Relaxed structures from a DFT study of the aqueous cleavage of the Si-O bond of Si(OH)3-OSi(OH)3 (a cluster model of SiO2) by F⁻; 1 further explicit water

They can include metastable forms and fragments. Learned potentials proposed many of the starting structures.

The reactants' complex (1 F, 8 H, 8 O and 2 Si atoms, charge -1, singlet), relaxed in B3LYP-D4 in a continuum of water:
19
pbc="F F F"
O -0.964 -0.673 -3.093
Si -0.786 -0.134 -1.563
O -0.766 1.497 -1.543
O -2.067 -0.765 -0.765
O 0.604 -0.697 -0.906
Si 1.552 -0.699 0.429
O 2.888 -1.605 0.19
O 0.772 -1.45 1.656
O 1.973 0.834 0.792
F -0.208 2.181 0.865
O -1.494 0.134 1.789
H -0.324 -0.394 -3.765
H -0.557 1.89 -0.642
H -2.078 -0.542 0.195
H 3.527 -1.325 -0.483
H -0.083 -1.023 1.897
H 1.194 1.467 0.852
H -2.097 0.284 2.532
H -1.086 1.019 1.564

The products' complex (1 F, 8 H, 8 O and 2 Si atoms, charge -1, singlet), relaxed in B3LYP-D4 in a continuum of water:
19
pbc="F F F"
O -0.722 -3.531 0.309
Si -0.237 -1.991 0.035
O -1.356 -1.33 -0.991
O 1.245 -2.029 -0.648
O -0.295 -1.107 1.392
Si -0.683 2.183 0.045
O -1.908 1.352 -0.657
O 0.368 1.32 0.848
O -1.473 3.365 0.879
F 0.085 2.97 -1.167
O 2.471 0.348 -0.412
H -0.115 -4.136 0.761
H -1.369 -1.621 -1.916
H 1.778 -1.186 -0.596
H -1.755 0.394 -0.825
H -0.044 -0.124 1.265
H -0.936 3.988 1.39
H 3.223 0.338 0.199
H 1.723 0.798 0.089

An intermediate (1 F, 8 H, 8 O and 2 Si atoms, charge -1, singlet), relaxed in B3LYP-D4 in a continuum of water:
19
pbc="F F F"
O 0.867 -0.998 2.263
Si 1.44 -0.092 1.026
O 3.04 -0.488 1.024
O 1.279 1.523 1.332
O 0.709 -0.42 -0.368
Si -0.459 0.231 -1.482
O 0.364 -0.391 -2.81
O -1.689 -0.68 -0.753
O -0.157 1.805 -0.933
F -1.634 0.874 -2.598
O -1.78 -1.384 1.857
H -1.8 -1.118 0.9
H 3.622 0.029 0.449
H 0.749 1.938 0.611
H 1.161 -0.868 -2.54
H -2.555 -0.545 -1.164
H -0.712 2.479 -1.349
H -2.333 -0.731 2.313
H -0.112 -1.164 2.224
